Relaxed surfaces of NiCoSi2 (P21/m)

Miller indices refer to the conventional cell with roughly a = 5.2 Å, b = 3.2 Å, c = 5.7 Å, beta = 90.1°. A slab's termination, or an adsorbate's site, needn't be the most stable one. Unless it was free, the lattice is the bulk crystal's, which may come from another functional.

A (011) slab (6 Co, 6 Ni and 12 Si atoms), relaxed in r2SCAN:
24
Lattice="5.1236 0 0 0.0344 6.5721 0 0 0 21.3912" pbc="T T F"
Si 1.687 3.239 7.249
Si 0.961 6.541 7.278
Ni 5.113 4.576 7.836
Co 2.546 1.318 7.853
Co 2.495 5.156 8.032
Ni 0.046 1.886 8.094
Si 4.123 6.507 8.729
Si 3.522 3.252 8.794
Si 1.669 1.792 9.828
Si 1.033 5.019 9.806
Co 2.619 6.413 10.531
Ni 5.126 3.122 10.631
Ni 0.032 0.376 10.761
Co 2.573 3.656 10.86
Si 3.489 1.705 11.563
Si 4.16 5.051 11.585
Si 1.636 0.246 12.597
Si 1.069 3.562 12.662
Ni 5.111 1.612 13.298
Co 2.697 4.913 13.36
Co 2.612 2.179 13.538
Ni 0.08 5.493 13.555
Si 3.471 0.259 14.142
Si 4.231 3.529 14.113

A (011) slab with H added as an adsorbate (6 Co, 1 H, 6 Ni and 12 Si atoms), relaxed in r2SCAN with the first 14 atoms held:
25
Lattice="5.1236 0 0 0.0344 6.5721 0 0 0 21.3912" pbc="T T F"
Si 1.687 3.239 5.999
Si 0.961 6.541 6.028
Co 2.546 1.318 6.603
Ni 5.113 4.576 6.586
Ni 0.046 1.886 6.844
Co 2.495 5.156 6.782
Si 3.522 3.252 7.544
Si 4.123 6.507 7.479
Si 1.669 1.792 8.578
Si 1.033 5.019 8.556
Co 2.619 6.413 9.281
Ni 5.126 3.122 9.381
Ni 0.032 0.376 9.511
Co 2.573 3.656 9.61
Si 3.495 1.72 10.293
Si 4.171 5.043 10.292
Si 1.651 0.333 11.347
Si 1.032 3.634 11.442
Ni 5.104 1.685 11.981
Co 2.719 4.986 12.032
Co 2.623 2.266 12.232
Ni 0.077 5.584 12.198
Si 3.479 0.334 12.884
Si 4.236 3.611 13.064
H 4.698 3.663 14.483

A (011) slab with H added as an adsorbate (6 Co, 1 H, 6 Ni and 12 Si atoms), relaxed in r2SCAN with the first 14 atoms held:
25
Lattice="5.1236 0 0 0.0344 6.5721 0 0 0 21.3912" pbc="T T F"
Si 1.687 3.239 5.999
Si 0.961 6.541 6.028
Co 2.546 1.318 6.603
Ni 5.113 4.576 6.586
Ni 0.046 1.886 6.844
Co 2.495 5.156 6.782
Si 3.522 3.252 7.544
Si 4.123 6.507 7.479
Si 1.669 1.792 8.578
Si 1.033 5.019 8.556
Co 2.619 6.413 9.281
Ni 5.126 3.122 9.381
Ni 0.032 0.376 9.511
Co 2.573 3.656 9.61
Si 3.495 1.7 10.303
Si 4.158 5.058 10.375
Si 1.629 0.236 11.319
Si 1.042 3.561 11.387
Ni 5.105 1.617 12.032
Co 2.592 2.167 12.262
Co 2.616 4.919 12.259
Ni 0.082 5.456 12.417
Si 3.487 0.277 12.907
Si 4.199 3.496 12.891
H 1.485 5.248 13.344

A (011) slab with CH3 added as an adsorbate (1 C, 6 Co, 3 H, 6 Ni and 12 Si atoms), relaxed in r2SCAN with the first 14 atoms held:
28
Lattice="5.1236 0 0 0.0344 6.5721 0 0 0 21.3912" pbc="T T F"
Si 1.687 3.239 5.999
Si 0.961 6.541 6.028
Co 2.546 1.318 6.603
Ni 5.113 4.576 6.586
Ni 0.046 1.886 6.844
Co 2.495 5.156 6.782
Si 3.522 3.252 7.544
Si 4.123 6.507 7.479
Si 1.669 1.792 8.578
Si 1.033 5.019 8.556
Co 2.619 6.413 9.281
Ni 5.126 3.122 9.381
Ni 0.032 0.376 9.511
Co 2.573 3.656 9.61
Si 3.496 1.72 10.288
Si 4.17 5.042 10.292
Si 1.645 0.336 11.35
Si 1.026 3.645 11.446
Ni 5.102 1.697 11.982
Co 2.718 4.989 12.032
Co 2.621 2.279 12.219
Ni 0.069 5.588 12.2
Si 3.473 0.344 12.878
Si 4.226 3.614 13.085
C 4.741 3.668 14.898
H 0.588 4.155 15.008
H 4.813 2.657 15.303
H 4.004 4.23 15.474

A (011) slab (6 Co, 6 Ni and 12 Si atoms), relaxed in HSE06+D4 with the first 14 atoms held:
24
Lattice="5.1236 0 0 0.0344 6.5721 0 0 0 21.3912" pbc="T T F"
Si 1.687 3.239 5.999
Si 0.961 6.541 6.028
Co 2.546 1.318 6.603
Ni 5.113 4.576 6.586
Ni 0.046 1.886 6.844
Co 2.495 5.156 6.782
Si 3.522 3.252 7.544
Si 4.123 6.507 7.479
Si 1.669 1.792 8.578
Si 1.033 5.019 8.556
Co 2.619 6.413 9.281
Ni 5.126 3.122 9.381
Ni 0.032 0.376 9.511
Co 2.573 3.656 9.61
Si 3.479 1.707 10.257
Si 4.148 5.052 10.27
Si 1.623 0.244 11.294
Si 1.106 3.562 11.368
Ni 5.122 1.622 11.972
Co 2.71 4.92 12.035
Co 2.621 2.166 12.222
Ni 0.096 5.48 12.235
Si 3.497 0.251 12.736
Si 4.22 3.527 12.708

A (011) slab with H added as an adsorbate (6 Co, 1 H, 6 Ni and 12 Si atoms), relaxed in HSE06+D4 with the first 14 atoms held:
25
Lattice="5.1236 0 0 0.0344 6.5721 0 0 0 21.3912" pbc="T T F"
Si 1.687 3.239 5.999
Si 0.961 6.541 6.028
Co 2.546 1.318 6.603
Ni 5.113 4.576 6.586
Ni 0.046 1.886 6.844
Co 2.495 5.156 6.782
Si 3.522 3.252 7.544
Si 4.123 6.507 7.479
Si 1.669 1.792 8.578
Si 1.033 5.019 8.556
Co 2.619 6.413 9.281
Ni 5.126 3.122 9.381
Ni 0.032 0.376 9.511
Co 2.573 3.656 9.61
Si 3.488 1.727 10.236
Si 4.163 5.038 10.231
Si 1.63 0.344 11.291
Si 1.06 3.648 11.391
Ni 5.111 1.717 11.91
Co 2.727 5.004 11.938
Ni 0.09 5.582 12.132
Co 2.623 2.263 12.161
Si 3.497 0.333 12.732
Si 4.22 3.629 12.932
H 4.644 3.686 14.366

A (011) slab with CH3 added as an adsorbate (1 C, 6 Co, 3 H, 6 Ni and 12 Si atoms), relaxed in HSE06+D4 with the first 14 atoms held:
28
Lattice="5.1236 0 0 0.0344 6.5721 0 0 0 21.3912" pbc="T T F"
Si 1.687 3.239 5.999
Si 0.961 6.541 6.028
Co 2.546 1.318 6.603
Ni 5.113 4.576 6.586
Ni 0.046 1.886 6.844
Co 2.495 5.156 6.782
Si 3.522 3.252 7.544
Si 4.123 6.507 7.479
Si 1.669 1.792 8.578
Si 1.033 5.019 8.556
Co 2.619 6.413 9.281
Ni 5.126 3.122 9.381
Ni 0.032 0.376 9.511
Co 2.573 3.656 9.61
Si 3.489 1.725 10.231
Si 4.16 5.038 10.239
Si 1.63 0.34 11.293
Si 1.058 3.655 11.393
Ni 5.113 1.721 11.904
Co 2.728 5 11.96
Co 2.624 2.269 12.149
Ni 0.088 5.581 12.135
Si 3.496 0.341 12.728
Si 4.219 3.621 12.951
C 4.687 3.686 14.773
H 0.328 4.447 14.944
H 5.071 2.722 15.108
H 3.804 3.947 15.36
